Relaxed surfaces of RhIr2Ni2 (Cmcm)

Miller indices refer to the conventional cell with roughly a = 13.1 Å, b = 4.5 Å, c = 4.3 Å. A slab's termination, or an adsorbate's site, needn't be the most stable one. Unless it was free, the lattice is the bulk crystal's, which may come from another functional.

A (001) slab (12 Ir, 12 Ni and 6 Rh atoms, net moment 15.8 μB), relaxed in r2SCAN:
30
Lattice="4.5133 0 0 2.2567 6.635 0 0 0 25.0557" pbc="T T F"
Rh 3.044 0 7.219
Ni 0.76 1.314 7.212
Ir 3.035 2.669 7.201
Ir 5.292 3.966 7.201
Ni 3.016 5.321 7.212
Rh 1.437 0 9.299
Ni 3.751 1.3 9.319
Ir 1.466 2.619 9.317
Ir 3.723 4.016 9.317
Ni 6.008 5.336 9.319
Rh 3.067 0 11.452
Ni 0.761 1.312 11.461
Ir 3.045 2.618 11.452
Ir 5.302 4.017 11.452
Ni 3.017 5.323 11.461
Rh 1.446 0 13.603
Ni 3.753 1.312 13.594
Ir 1.468 2.618 13.603
Ir 3.725 4.017 13.603
Ni 6.009 5.323 13.594
Ni 0.762 1.3 15.737
Ir 3.047 2.619 15.739
Ir 5.304 4.016 15.739
Ni 3.019 5.336 15.737
Rh 3.076 0 15.757
Rh 1.469 0 17.837
Ni 3.754 1.314 17.844
Ni 6.01 5.321 17.844
Ir 1.478 2.669 17.854
Ir 3.735 3.966 17.854

A (100) slab (8 Ir, 8 Ni and 4 Rh atoms, net moment 6.5 μB), relaxed in r2SCAN with the first 8 atoms held:
20
Lattice="4.2863 0 0 0 4.5133 0 0 0 26.302" pbc="T T F"
Ir 3.215 0.793 11.189
Ir 1.072 3.72 11.189
Ni 1.072 1.495 12.497
Ni 3.215 3.018 12.497
Rh 3.215 0.813 13.805
Rh 1.072 3.701 13.805
Ni 1.072 1.495 15.113
Ni 3.215 3.018 15.113
Rh 1.072 1.576 7.27
Rh 3.215 2.937 7.27
Ni 3.215 0.678 8.503
Ni 1.072 3.836 8.503
Ir 1.072 1.47 9.763
Ir 3.215 3.044 9.763
Ir 3.215 0.784 16.412
Ir 1.072 3.729 16.412
Ir 1.072 1.503 17.882
Ir 3.215 3.01 17.882
Ni 3.215 0.722 18.971
Ni 1.072 3.792 18.971

A (510) slab (20 Ir, 20 Ni and 10 Rh atoms, net moment 23.4 μB), relaxed in r2SCAN:
50
Lattice="4.2863 0 0 0 13.0896 0 0 0 24.3601" pbc="T T F"
Ni 1.072 5.348 7.331
Rh 1.072 8.023 7.331
Ir 1.072 0.104 7.357
Ir 1.072 2.707 7.368
Ni 1.072 10.636 7.384
Ir 3.215 1.355 7.927
Ir 3.215 4.106 7.932
Ni 3.215 6.621 7.947
Rh 3.215 9.347 7.974
Ni 3.215 11.854 7.99
Ir 1.072 6.661 9.439
Rh 1.072 11.855 9.523
Ni 1.072 1.401 9.566
Ir 1.072 4.014 9.571
Ni 1.072 9.31 9.554
Ir 3.215 8.007 10.225
Rh 3.215 0.169 10.306
Ni 3.215 2.71 10.252
Ir 3.215 5.358 10.303
Ni 3.215 10.586 10.264
Ni 1.072 0.11 11.82
Rh 1.072 2.669 11.787
Ni 1.072 5.333 11.788
Ir 1.072 7.896 11.813
Ir 1.072 10.567 11.778
Ni 3.215 6.616 12.541
Ir 3.215 11.92 12.547
Ni 3.215 1.394 12.572
Rh 3.215 4.057 12.573
Ir 3.215 9.249 12.582
Ir 1.072 1.368 14.057
Ni 1.072 4.016 14.108
Rh 1.072 6.558 14.055
Ni 1.072 9.23 14.096
Ir 1.072 11.809 14.135
Ir 3.215 2.713 14.789
Ni 3.215 5.325 14.794
Rh 3.215 7.961 14.837
Ni 3.215 10.506 14.806
Ir 3.215 0.066 14.922
Ni 1.072 0.106 16.413
Ir 1.072 2.62 16.428
Ir 1.072 5.371 16.433
Ni 1.072 7.962 16.37
Rh 1.072 10.469 16.386
Ni 3.215 1.378 17.03
Ir 3.215 4.019 16.992
Ir 3.215 6.622 17.003
Ni 3.215 9.18 16.976
Rh 3.215 11.793 17.029

A (010) slab (20 Ir, 20 Ni and 10 Rh atoms, net moment 27.7 μB), relaxed in r2SCAN:
50
Lattice="4.2863 0 0 0 13.27 0 0 0 24.0998" pbc="T T F"
Rh 3.215 0 7.329
Ir 3.215 2.633 7.307
Ni 3.215 5.275 7.288
Ni 3.215 7.995 7.288
Ir 3.215 10.637 7.307
Ir 1.072 3.973 7.815
Rh 1.072 6.635 7.846
Ir 1.072 9.297 7.815
Ni 1.072 1.27 7.862
Ni 1.072 12 7.862
Ni 3.215 1.307 9.451
Ir 3.215 4.037 9.472
Rh 3.215 6.635 9.512
Ir 3.215 9.233 9.472
Ni 3.215 11.963 9.451
Rh 1.072 0 10.075
Ir 1.072 2.624 10.127
Ni 1.072 5.334 10.126
Ni 1.072 7.936 10.126
Ir 1.072 10.646 10.127
Rh 3.215 0 11.738
Ir 3.215 2.614 11.722
Ni 3.215 5.314 11.705
Ni 3.215 7.956 11.705
Ir 3.215 10.656 11.722
Ni 1.072 1.321 12.395
Ir 1.072 4.021 12.378
Rh 1.072 6.635 12.362
Ir 1.072 9.249 12.378
Ni 1.072 11.949 12.395
Ni 3.215 1.301 13.974
Ir 3.215 4.011 13.973
Rh 3.215 6.635 14.025
Ir 3.215 9.259 13.973
Ni 3.215 11.969 13.974
Rh 1.072 0 14.588
Ir 1.072 2.598 14.628
Ni 1.072 5.328 14.649
Ni 1.072 7.942 14.649
Ir 1.072 10.672 14.628
Ni 3.215 5.365 16.237
Ni 3.215 7.905 16.237
Rh 3.215 0 16.254
Ir 3.215 2.662 16.285
Ir 3.215 10.608 16.285
Ni 1.072 1.36 16.811
Ir 1.072 4.002 16.792
Rh 1.072 6.635 16.771
Ir 1.072 9.268 16.792
Ni 1.072 11.91 16.811

A (021) slab (24 Ir, 24 Ni and 12 Rh atoms, net moment 34.7 μB), relaxed in r2SCAN:
60
Lattice="8.2151 0 0 2.5025 7.8247 0 0 0 24.7641" pbc="T T F"
Ir 2.942 0.382 7.258
Ni 5.102 2.027 7.293
Ni 7.233 3.582 7.293
Ir 9.457 5.139 7.258
Rh 3.336 6.683 7.277
Ni 0.605 1.4 7.585
Ir 2.767 2.988 7.553
Rh 4.912 4.524 7.603
Ir 7.029 6.1 7.553
Ni 9.2 7.675 7.585
Rh 6.807 1.929 9.124
Ir 4.711 0.357 9.152
Ir 8.943 3.446 9.152
Ni 2.919 5.042 9.223
Ni 5.026 6.58 9.223
Ir 2.277 1.346 9.576
Ni 4.438 2.964 9.559
Ni 6.542 4.5 9.559
Ir 8.742 6.065 9.576
Rh 2.656 7.615 9.601
Ni 6.383 0.283 11.208
Ni 8.504 1.831 11.208
Ir 2.45 3.427 11.184
Rh 4.571 4.992 11.175
Ir 6.707 6.535 11.184
Ni 2.202 6.001 11.549
Ni 4.331 7.555 11.549
Ir 4.022 1.317 11.577
Rh 6.136 2.848 11.592
Ir 8.238 4.395 11.577
Rh 8.058 0.215 13.172
Ir 1.957 1.747 13.188
Ni 4.151 3.333 13.216
Ni 6.279 4.886 13.216
Ir 8.458 6.493 13.188
Ni 5.69 1.232 13.556
Ni 7.811 2.781 13.556
Ir 1.774 4.353 13.58
Rh 3.911 5.896 13.589
Ir 6.031 7.461 13.58
Ni 1.54 0.099 15.205
Ir 3.701 1.717 15.188
Rh 5.826 3.273 15.163
Ir 7.954 4.822 15.188
Ni 10.154 6.388 15.205
Ni 3.455 4.308 15.541
Ni 5.562 5.846 15.541
Rh 7.387 1.134 15.64
Ir 1.268 2.707 15.612
Ir 7.753 7.442 15.612
Ir 3.212 0.075 17.211
Ni 5.374 1.663 17.179
Ni 7.496 3.213 17.179
Ir 9.667 4.788 17.211
Rh 3.569 6.364 17.161
Ni 0.876 1.036 17.471
Ir 3.037 2.681 17.506
Rh 5.145 4.205 17.487
Ir 7.239 5.749 17.506
Ni 9.464 7.306 17.471
